Relaxed point defects in NaCd3O4 (Pm-3m)

Each is one defect in a periodic cell, named by the atoms that it adds and removes. Nearby atoms may have rearranged, and its site needn't be the most stable one. Unless it was free, the lattice is the bulk crystal's, which may come from another functional.

One O vacancy (Cd24Na8O31, net moment 3.7 μB), relaxed in r2SCAN:
63
Lattice="9.2826 0 0 0 9.2826 0 0 0 9.2826" pbc="T T T"
Na 4.72 0 0
O 6.962 0 0
Na 9.203 0 0
O 0.078 2.278 0
O 4.563 2.278 0
Cd 6.962 2.321 0
Cd 2.321 2.436 0
O 2.321 4.641 0
Na 4.646 4.641 0
O 6.962 4.641 0
Na 9.278 4.641 0
Cd 2.321 6.847 0
O 0.078 7.004 0
O 4.563 7.004 0
Cd 6.962 6.962 0
O 0.078 0 2.278
O 4.563 0 2.278
Cd 6.962 0 2.321
Cd 0.002 2.318 2.318
O 2.321 2.286 2.286
Cd 4.639 2.318 2.318
O 6.962 2.307 2.307
O 0.01 4.641 2.317
Cd 2.321 4.641 2.331
O 4.631 4.641 2.317
Cd 6.962 4.641 2.321
Cd 0.002 6.964 2.318
O 2.321 6.997 2.286
Cd 4.639 6.964 2.318
O 6.962 6.976 2.307
Cd 2.321 0 2.436
O 2.321 0 4.641
Na 4.646 0 4.641
O 6.962 0 4.641
Na 9.278 0 4.641
O 0.01 2.317 4.641
Cd 2.321 2.331 4.641
O 4.631 2.317 4.641
Cd 6.962 2.321 4.641
O 2.321 4.641 4.641
Na 4.644 4.641 4.641
O 6.962 4.641 4.641
Na 9.28 4.641 4.641
O 0.01 6.966 4.641
Cd 2.321 6.951 4.641
O 4.631 6.966 4.641
Cd 6.962 6.962 4.641
Cd 2.321 0 6.847
O 0.078 0 7.004
O 4.563 0 7.004
Cd 6.962 0 6.962
Cd 0.002 2.318 6.964
O 2.321 2.286 6.997
Cd 4.639 2.318 6.964
O 6.962 2.307 6.976
O 0.01 4.641 6.966
Cd 2.321 4.641 6.951
O 4.631 4.641 6.966
Cd 6.962 4.641 6.962
Cd 0.002 6.964 6.964
O 2.321 6.997 6.997
Cd 4.639 6.964 6.964
O 6.962 6.976 6.976
